Relaxed structures from a DFT study of the etch step CCl4(g) → CCl3 (near the surface, with no covalent bond to it) + Cl (on 1 Al) (CCl4 breaking its C-Cl bond) on bare Al(111)

They can include metastable forms and reference structures, such as a clean host or a free molecule. Learned potentials proposed many of the starting structures, and made any amorphous part.

A slab (Al64CCl4, net moment 1 μB), relaxed in r2SCAN+rVV10 with the first 32 atoms held:
69
Lattice="11.281 0 0 -5.6405 9.7696 0 0 0 25" pbc="T T F"
Al 0 1.628 6
Al 2.82 1.628 6
Al 5.641 1.628 6
Al 8.461 1.628 6
Al -1.41 4.071 6
Al 1.41 4.071 6
Al 4.23 4.071 6
Al 7.051 4.071 6
Al -2.82 6.513 6
Al 0 6.513 6
Al 2.82 6.513 6
Al 5.641 6.513 6
Al -4.23 8.956 6
Al -1.41 8.956 6
Al 1.41 8.956 6
Al 4.23 8.956 6
Al 1.41 0.814 8.303
Al 4.23 0.814 8.303
Al 7.051 0.814 8.303
Al 9.871 0.814 8.303
Al 0 3.257 8.303
Al 2.82 3.257 8.303
Al 5.64 3.257 8.303
Al 8.461 3.257 8.303
Al -1.41 5.699 8.303
Al 1.41 5.699 8.303
Al 4.23 5.699 8.303
Al 7.051 5.699 8.303
Al -2.82 8.141 8.303
Al 0 8.141 8.303
Al 2.82 8.141 8.303
Al 5.641 8.141 8.303
Al 2.818 0.001 10.568
Al 5.644 0.006 10.568
Al 8.464 0 10.583
Al 11.278 0.002 10.58
Al -1.408 2.44 10.583
Al 1.405 2.442 10.579
Al 4.232 2.445 10.581
Al 7.051 2.443 10.585
Al 0 4.911 10.604
Al 2.825 4.883 10.569
Al 5.64 4.883 10.582
Al 8.457 4.879 10.57
Al -1.386 7.313 10.592
Al 1.388 7.314 10.603
Al 4.229 7.331 10.58
Al 7.049 7.329 10.57
Al -0.001 1.624 12.898
Al 2.821 1.631 12.88
Al 5.639 1.635 12.896
Al 8.458 1.63 12.899
Al -1.421 4.063 12.87
Al 1.421 4.062 12.865
Al 4.235 4.067 12.898
Al 7.044 4.068 12.899
Al -2.827 6.507 12.854
Al 2.833 6.508 12.865
Al 5.639 6.511 12.885
Al -4.237 8.959 12.871
Al -1.409 8.964 12.852
Al 1.41 8.969 12.868
Al 4.234 8.958 12.899
Al -0.001 6.514 13.244
Cl 0.042 6.477 15.441
Cl -2.072 9.572 16.341
Cl -3.669 7.134 16.401
C -2.369 8.04 17.049
Cl -2.054 7.875 18.713

A slab (Al64CCl4), relaxed in r2SCAN+rVV10 with the first 32 atoms held:
69
Lattice="11.281 0 0 -5.6405 9.7696 0 0 0 25" pbc="T T F"
Al 0 1.628 6
Al 2.82 1.628 6
Al 5.641 1.628 6
Al 8.461 1.628 6
Al -1.41 4.071 6
Al 1.41 4.071 6
Al 4.23 4.071 6
Al 7.051 4.071 6
Al -2.82 6.513 6
Al 0 6.513 6
Al 2.82 6.513 6
Al 5.641 6.513 6
Al -4.23 8.956 6
Al -1.41 8.956 6
Al 1.41 8.956 6
Al 4.23 8.956 6
Al 1.41 0.814 8.303
Al 4.23 0.814 8.303
Al 7.051 0.814 8.303
Al 9.871 0.814 8.303
Al 0 3.257 8.303
Al 2.82 3.257 8.303
Al 5.64 3.257 8.303
Al 8.461 3.257 8.303
Al -1.41 5.699 8.303
Al 1.41 5.699 8.303
Al 4.23 5.699 8.303
Al 7.051 5.699 8.303
Al -2.82 8.141 8.303
Al 0 8.141 8.303
Al 2.82 8.141 8.303
Al 5.641 8.141 8.303
Al 0.001 0 10.589
Al 2.818 0.001 10.585
Al 5.64 0.002 10.58
Al 8.464 0.002 10.583
Al -1.41 2.442 10.589
Al 1.41 2.442 10.589
Al 4.23 2.443 10.588
Al 7.051 2.444 10.588
Al 0 4.881 10.583
Al 2.821 4.884 10.588
Al 5.641 4.885 10.588
Al 8.46 4.884 10.588
Al -4.231 7.327 10.588
Al -1.412 7.327 10.58
Al 1.411 7.327 10.578
Al 4.232 7.327 10.588
Al 0.001 1.628 12.907
Al 2.821 1.628 12.907
Al 5.641 1.629 12.902
Al 8.461 1.628 12.906
Al -1.41 4.07 12.906
Al 1.41 4.07 12.905
Al 4.23 4.071 12.907
Al 7.05 4.071 12.906
Al -2.82 6.513 12.902
Al -0.001 6.509 12.883
Al 2.82 6.513 12.9
Al 5.64 6.513 12.906
Al -4.229 8.955 12.907
Al -1.412 8.956 12.89
Al 1.413 8.958 12.882
Al 4.231 8.955 12.905
Cl 0.058 8.112 16.053
C 0.289 7.972 17.833
Cl 0.382 6.259 18.269
Cl 1.791 8.79 18.285
Cl -1.08 8.728 18.658
